Relaxed structures: P-6m2 NbN(10-11) on R-3 Pd20Te7(01-12)

8 cells of NbN(10-11) on 1 of Pd20Te7(01-12), with [10-1-2] along [01-1-1]; the film is strained by +1.7% and +0.7% in the plane and −0.5% along its normal. The learned potential PET-MAD placed the film on the substrate, for up to three pairs of terminations. DFT then relaxed up to 6 Å on each side of the interface, with the rest of the substrate held and the rest of the film rigid, and the same atoms of each slab alone.

The strained slab of P-6m2 NbN(10-11) alone (56 N and 56 Nb atoms), relaxed in r2SCAN+rVV10:
112
Lattice="7.8188 0 0 0 11.8794 0 0 0 25.6" pbc="T T F"
Nb 4.963 0.358 7.003
Nb 1.054 1.843 7.003
Nb 4.963 3.327 7.003
Nb 1.054 4.812 7.003
Nb 4.963 6.297 7.003
Nb 1.054 7.782 7.003
Nb 4.963 9.267 7.003
Nb 1.054 10.752 7.003
N 7.143 0.357 7.33
N 3.233 1.842 7.33
N 7.143 3.327 7.33
N 3.234 4.812 7.33
N 7.143 6.297 7.33
N 3.234 7.782 7.33
N 7.143 9.267 7.33
N 3.233 10.752 7.33
Nb 2.767 0.357 8.848
Nb 6.677 1.842 8.847
Nb 2.767 3.327 8.848
Nb 6.677 4.812 8.847
Nb 2.767 6.297 8.847
Nb 6.677 7.782 8.848
Nb 2.767 9.267 8.847
Nb 6.677 10.752 8.847
N 4.994 0.357 9.145
N 1.084 1.842 9.145
N 4.994 3.327 9.145
N 1.084 4.812 9.145
N 4.994 6.297 9.145
N 1.084 7.782 9.145
N 4.994 9.267 9.145
N 1.084 10.752 9.145
Nb 0.594 0.357 10.753
Nb 4.504 1.842 10.753
Nb 0.594 3.327 10.753
Nb 4.504 4.812 10.753
Nb 0.594 6.297 10.753
Nb 4.504 7.782 10.753
Nb 0.594 9.267 10.753
Nb 4.504 10.752 10.753
N 2.834 0.357 11.065
N 6.744 1.842 11.065
N 2.834 3.327 11.065
N 6.744 4.812 11.065
N 2.834 6.297 11.065
N 6.744 7.782 11.065
N 2.834 9.267 11.065
N 6.744 10.752 11.065
Nb 6.232 0.357 12.644
Nb 2.322 1.842 12.644
Nb 6.232 3.327 12.644
Nb 2.322 4.812 12.644
Nb 6.232 6.297 12.644
Nb 2.322 7.782 12.644
Nb 6.232 9.267 12.644
Nb 2.322 10.752 12.644
N 0.655 0.357 12.96
N 4.564 1.842 12.96
N 0.655 3.327 12.96
N 4.564 4.812 12.96
N 0.655 6.297 12.96
N 4.564 7.782 12.96
N 0.655 9.267 12.96
N 4.564 10.752 12.96
Nb 4.048 0.357 14.542
Nb 0.138 1.842 14.542
Nb 4.048 3.327 14.542
Nb 0.138 4.812 14.542
Nb 4.048 6.297 14.542
Nb 0.138 7.782 14.542
Nb 4.048 9.267 14.542
Nb 0.138 10.752 14.542
N 6.299 0.358 14.853
N 2.39 1.843 14.853
N 6.299 3.328 14.853
N 2.39 4.812 14.853
N 6.299 6.298 14.853
N 2.39 7.782 14.853
N 6.299 9.267 14.853
N 2.39 10.752 14.853
Nb 1.881 0.358 16.458
Nb 5.79 1.843 16.458
Nb 1.881 3.328 16.458
Nb 5.79 4.813 16.458
Nb 1.881 6.298 16.458
Nb 5.79 7.783 16.458
Nb 1.881 9.268 16.458
Nb 5.79 10.753 16.458
N 4.113 0.357 16.758
N 0.203 1.842 16.758
N 4.113 3.327 16.758
N 0.203 4.812 16.758
N 4.113 6.296 16.758
N 0.203 7.781 16.758
N 4.113 9.266 16.758
N 0.203 10.751 16.758
Nb 7.44 0.361 18.318
Nb 3.53 1.846 18.318
Nb 7.44 3.331 18.318
Nb 3.53 4.816 18.318
Nb 7.44 6.301 18.318
Nb 3.53 7.785 18.318
Nb 7.44 9.27 18.318
Nb 3.53 10.755 18.318
N 2.067 0.358 18.569
N 5.976 1.843 18.569
N 2.067 3.328 18.569
N 5.976 4.812 18.569
N 2.067 6.298 18.569
N 5.976 7.782 18.569
N 2.067 9.267 18.569
N 5.976 10.752 18.569

The interface (56 N, 56 Nb, 60 Pd and 21 Te atoms), relaxed in r2SCAN+rVV10:
193
Lattice="7.8188 0 0 0 11.8794 0 0 0 40.32" pbc="T T F"
Te 1.321 11.022 6.534
Te 2.837 3.583 6.823
Pd 5.22 5.284 6.97
Pd 6.743 9.82 7.104
Pd 0.181 4.466 7.158
Pd 3.867 10.299 7.151
Pd 2.418 6.141 7.407
Te 4.48 7.787 7.375
Pd 0.041 1.414 7.485
Pd 2.87 0.985 7.788
Pd 5.25 2.65 7.791
Pd 7.118 7.147 7.867
Pd 1.672 8.762 7.99
Te 5.574 0.11 8.251
Pd 1.569 3.154 9.172
Pd 0.256 11.03 9.165
Te 6.569 4.438 9.252
Pd 3.894 4.671 9.329
Pd 5.538 9.069 9.498
Pd 0.96 5.911 9.684
Pd 3.05 10.635 9.732
Pd 3.361 7.412 9.92
Te 0.229 8.479 10.132
Pd 6.931 1.957 10.156
Pd 4.068 1.905 10.255
Te 1.62 0.926 10.51
Pd 6.087 6.548 10.792
Pd 5.947 11.323 11.038
Te 2.584 4.988 11.534
Pd 0.102 4.055 11.762
Pd 5.093 4.122 11.815
Te 4.03 9.339 11.783
Pd 0.887 10.493 11.864
Pd 3.351 0 12.259
Pd 1.085 7.178 12.3
Te 5.477 1.588 12.575
Pd 6.494 8.679 12.581
Pd 0.374 1.343 12.748
Pd 3.971 6.862 12.789
Pd 2.927 2.729 12.98
Te 6.613 5.94 13.441
Pd 2.481 9.15 13.901
Pd 1.437 5.018 14.093
Pd 5.034 10.537 14.134
Pd 6.732 3.2 14.3
Te 7.75 10.291 14.307
Pd 2.057 0 14.623
Pd 4.322 4.702 14.582
Pd 4.521 1.387 15.018
Te 1.377 2.54 15.099
Pd 0.314 7.757 15.067
Pd 5.305 7.825 15.12
Pd 7.232 0.66 15.535
Te 2.836 6.845 15.481
Pd 7.119 5.33 16.137
Te 3.777 10.9 16.359
Te 5.208 3.433 16.715
Pd 1.33 9.94 16.714
Pd 6.313 10.025 16.679
Pd 2.018 4.537 16.884
Pd 2.261 1.052 17.399
Pd 7.674 2.732 17.447
Pd 5.26 0.87 17.52
Pd 4.527 5.798 17.56
Te 6.619 7.531 17.611
Pd 4.08 8.574 17.646
Pd 1.502 7.226 17.733
Te 7.759 11.819 18.161
Pd 3.668 3.151 18.803
Te 0.678 4.57 19.246
Pd 7.694 9.373 19.267
Te 2.532 8.769 19.732
Te 4.169 0.671 19.881
Pd 6.579 1.675 19.868
Pd 5.878 4.413 19.919
Pd 3.048 5.656 19.883
Pd 1.424 2.264 20.021
Pd 5.473 7.214 20.04
Pd 1.76 11.456 20.038
Pd 5.17 10.035 20.076
Pd 0.538 6.957 20.382
Nb 2.734 4.198 22.109
Nb 2.876 7.192 22.149
Nb 6.602 8.706 22.12
Nb 6.659 11.647 22.119
Nb 2.711 1.281 22.187
Nb 6.677 2.803 22.161
Nb 6.593 5.749 22.157
Nb 2.835 10.21 22.194
N 0.528 1.279 22.628
N 4.431 2.778 22.589
N 0.542 4.239 22.584
N 4.463 5.744 22.645
N 0.494 7.214 22.555
N 4.482 8.689 22.634
N 0.51 10.19 22.583
N 4.465 11.661 22.654
Nb 1.024 5.729 24.036
Nb 1.021 8.706 24.024
Nb 4.931 1.283 24.056
Nb 1.009 2.763 24.076
Nb 4.915 4.246 24.068
Nb 4.938 7.218 24.106
Nb 4.943 10.187 24.095
Nb 1.008 11.667 24.061
N 2.691 1.278 24.388
N 6.608 2.761 24.381
N 2.691 4.249 24.36
N 6.614 5.729 24.379
N 2.705 7.213 24.366
N 6.621 8.703 24.373
N 2.702 10.182 24.377
N 6.611 11.673 24.359
Nb 7.102 1.276 25.968
Nb 3.192 2.761 25.97
Nb 7.104 4.249 25.968
Nb 3.189 5.729 25.967
Nb 7.116 7.216 25.965
Nb 3.191 8.699 25.969
Nb 7.112 10.182 25.967
Nb 3.194 11.673 25.971
N 4.863 1.277 26.282
N 0.953 2.763 26.288
N 4.863 4.245 26.284
N 0.956 5.732 26.275
N 4.866 7.214 26.296
N 0.957 8.699 26.271
N 4.865 10.187 26.292
N 0.956 11.669 26.282
Nb 1.466 1.276 27.861
Nb 5.375 2.761 27.861
Nb 1.466 4.246 27.861
Nb 5.375 5.731 27.861
Nb 1.466 7.216 27.861
Nb 5.375 8.701 27.861
Nb 1.466 10.186 27.861
Nb 5.375 11.671 27.861
N 7.042 1.276 28.177
N 3.133 2.761 28.177
N 7.042 4.246 28.177
N 3.133 5.731 28.177
N 7.042 7.216 28.177
N 3.133 8.701 28.177
N 7.042 10.186 28.177
N 3.133 11.671 28.177
Nb 3.65 1.276 29.758
Nb 7.559 2.761 29.758
Nb 3.65 4.246 29.758
Nb 7.559 5.731 29.758
Nb 3.65 7.216 29.758
Nb 7.559 8.701 29.758
Nb 3.65 10.185 29.758
Nb 7.559 11.671 29.758
N 1.398 1.277 30.07
N 5.307 2.761 30.07
N 1.398 4.246 30.07
N 5.307 5.731 30.07
N 1.398 7.216 30.07
N 5.307 8.701 30.07
N 1.398 10.186 30.07
N 5.307 11.671 30.07
Nb 5.817 1.277 31.675
Nb 1.907 2.762 31.675
Nb 5.817 4.247 31.675
Nb 1.907 5.732 31.675
Nb 5.817 7.217 31.675
Nb 1.907 8.702 31.675
Nb 5.817 10.187 31.675
Nb 1.907 11.671 31.675
N 3.585 1.276 31.974
N 7.494 2.761 31.974
N 3.585 4.245 31.974
N 7.494 5.73 31.974
N 3.585 7.215 31.974
N 7.494 8.7 31.974
N 3.585 10.185 31.974
N 7.494 11.67 31.974
Nb 0.258 1.28 33.535
Nb 4.167 2.765 33.535
Nb 0.258 4.25 33.535
Nb 4.167 5.734 33.535
Nb 0.258 7.219 33.535
Nb 4.167 8.704 33.535
Nb 0.258 10.189 33.535
Nb 4.167 11.674 33.535
N 5.631 1.277 33.786
N 1.722 2.761 33.786
N 5.631 4.246 33.786
N 1.722 5.731 33.786
N 5.631 7.216 33.786
N 1.722 8.701 33.786
N 5.631 10.186 33.786
N 1.722 11.671 33.786

The interface (56 N, 56 Nb, 60 Pd and 21 Te atoms), relaxed in r2SCAN+rVV10:
193
Lattice="7.8188 0 0 0 11.8794 0 0 0 40.96" pbc="T T F"
Pd 6.044 0.239 6.746
Te 1.178 11.117 7.03
Te 2.873 3.631 7.393
Pd 5.202 5.297 7.456
Pd 6.805 9.594 7.479
Pd 3.806 10.341 7.585
Pd 0.192 4.473 7.71
Te 4.49 7.831 7.848
Pd 0.254 1.62 7.925
Pd 2.416 6.194 7.927
Pd 2.935 1.041 8.287
Pd 5.372 2.642 8.279
Pd 7.082 7.085 8.439
Pd 1.619 8.809 8.474
Te 5.32 0.082 9.137
Pd 0.113 11.08 9.606
Pd 1.622 3.198 9.784
Te 6.603 4.419 9.817
Pd 3.956 4.715 9.829
Pd 5.551 9.194 9.977
Pd 0.982 5.955 10.214
Pd 2.961 10.611 10.239
Pd 3.398 7.483 10.376
Pd 6.952 1.875 10.628
Te 0.219 8.493 10.648
Pd 4.067 1.952 10.8
Te 1.594 0.897 11.028
Pd 6.062 6.584 11.286
Pd 6.033 11.261 11.796
Te 2.585 4.987 12.011
Pd 0.102 4.055 12.293
Pd 5.093 4.122 12.345
Te 4.03 9.339 12.313
Pd 0.887 10.493 12.395
Pd 3.351 0 12.79
Pd 1.085 7.178 12.831
Te 5.477 1.588 13.105
Pd 6.494 8.679 13.112
Pd 0.374 1.343 13.279
Pd 3.971 6.862 13.32
Pd 2.927 2.729 13.511
Te 6.613 5.94 13.972
Pd 2.481 9.15 14.432
Pd 1.437 5.018 14.624
Pd 5.034 10.537 14.665
Pd 6.732 3.2 14.831
Te 7.75 10.291 14.838
Pd 4.322 4.702 15.112
Pd 2.057 0 15.153
Pd 4.447 1.438 15.458
Pd 0.335 7.737 15.56
Te 1.443 2.553 15.699
Pd 5.337 7.708 15.696
Pd 7.223 0.689 16.032
Te 2.835 6.834 15.986
Pd 7.166 5.322 16.697
Te 3.739 10.853 16.869
Pd 1.289 9.909 17.231
Pd 6.272 10.002 17.207
Te 5.24 3.418 17.253
Pd 2.053 4.564 17.423
Pd 5.242 0.847 17.948
Pd 2.305 1.044 17.998
Pd 7.71 2.761 18.015
Pd 4.564 5.785 18.051
Te 6.589 7.523 18.133
Pd 1.428 7.206 18.242
Pd 4.016 8.547 18.191
Te 7.731 11.811 18.639
Pd 3.683 3.215 19.4
Te 0.763 4.716 19.808
Pd 7.664 9.248 19.836
Te 2.41 8.706 20.25
Te 4.093 0.633 20.293
Pd 6.505 1.681 20.325
Pd 3.098 5.793 20.343
Pd 5.96 4.493 20.374
Pd 1.345 2.331 20.526
Pd 5.494 7.284 20.54
Pd 5.151 10.056 20.533
Pd 1.608 11.483 20.602
Nb 2.816 4.269 22.548
Nb 2.782 1.354 22.63
Nb 6.763 2.868 22.592
Nb 6.703 5.845 22.578
Nb 2.911 7.249 22.619
Nb 6.689 8.774 22.557
Nb 2.913 10.278 22.629
Nb 6.732 11.716 22.559
N 4.512 2.847 23.027
N 0.634 4.314 23.027
N 0.609 7.279 22.986
N 0.586 10.268 23.035
N 0.608 1.358 23.064
N 4.556 5.816 23.083
N 4.558 8.756 23.07
N 4.543 11.729 23.092
Nb 5.012 1.355 24.492
Nb 1.089 2.84 24.517
Nb 5.005 4.321 24.498
Nb 1.102 5.806 24.478
Nb 5.02 7.287 24.539
Nb 1.094 8.771 24.463
Nb 5.023 10.254 24.532
Nb 1.086 11.739 24.502
N 2.771 1.349 24.827
N 6.69 2.835 24.815
N 2.778 4.319 24.799
N 6.698 5.804 24.808
N 2.785 7.284 24.819
N 6.701 8.772 24.816
N 2.782 10.251 24.812
N 6.692 11.745 24.799
Nb 7.181 1.349 26.407
Nb 3.274 2.833 26.407
Nb 7.184 4.321 26.405
Nb 3.271 5.798 26.407
Nb 7.194 7.288 26.406
Nb 3.27 8.771 26.409
Nb 7.19 10.254 26.407
Nb 3.274 11.744 26.409
N 4.943 1.349 26.72
N 1.032 2.835 26.727
N 4.945 4.317 26.72
N 1.036 5.803 26.716
N 4.946 7.285 26.734
N 1.037 8.771 26.712
N 4.944 10.258 26.73
N 1.035 11.742 26.721
Nb 1.545 1.347 28.299
Nb 5.455 2.833 28.299
Nb 1.545 4.317 28.299
Nb 5.455 5.802 28.299
Nb 1.545 7.287 28.299
Nb 5.455 8.772 28.299
Nb 1.545 10.257 28.299
Nb 5.455 11.742 28.299
N 7.122 1.347 28.616
N 3.212 2.833 28.616
N 7.122 4.317 28.616
N 3.212 5.802 28.616
N 7.122 7.287 28.616
N 3.212 8.772 28.616
N 7.122 10.257 28.616
N 3.212 11.742 28.616
Nb 3.729 1.347 30.197
Nb 7.639 2.832 30.197
Nb 3.729 4.317 30.197
Nb 7.639 5.802 30.197
Nb 3.729 7.287 30.197
Nb 7.639 8.772 30.197
Nb 3.729 10.257 30.197
Nb 7.639 11.742 30.197
N 1.477 1.348 30.508
N 5.387 2.833 30.508
N 1.477 4.318 30.508
N 5.387 5.803 30.508
N 1.477 7.288 30.508
N 5.387 8.773 30.508
N 1.477 10.258 30.508
N 5.387 11.742 30.508
Nb 5.896 1.348 32.114
Nb 1.987 2.833 32.114
Nb 5.896 4.318 32.114
Nb 1.987 5.803 32.114
Nb 5.896 7.288 32.114
Nb 1.987 8.773 32.114
Nb 5.896 10.258 32.114
Nb 1.987 11.743 32.114
N 3.664 1.347 32.413
N 7.573 2.832 32.413
N 3.664 4.317 32.413
N 7.573 5.802 32.413
N 3.664 7.287 32.413
N 7.573 8.772 32.413
N 3.664 10.257 32.413
N 7.573 11.742 32.413
Nb 0.337 1.351 33.974
Nb 4.247 2.836 33.974
Nb 0.337 4.321 33.974
Nb 4.247 5.806 33.974
Nb 0.337 7.291 33.974
Nb 4.247 8.776 33.974
Nb 0.337 10.261 33.974
Nb 4.247 11.746 33.974
N 5.71 1.348 34.225
N 1.801 2.833 34.225
N 5.71 4.318 34.225
N 1.801 5.803 34.225
N 5.71 7.288 34.225
N 1.801 8.773 34.225
N 5.71 10.258 34.225
N 1.801 11.742 34.225
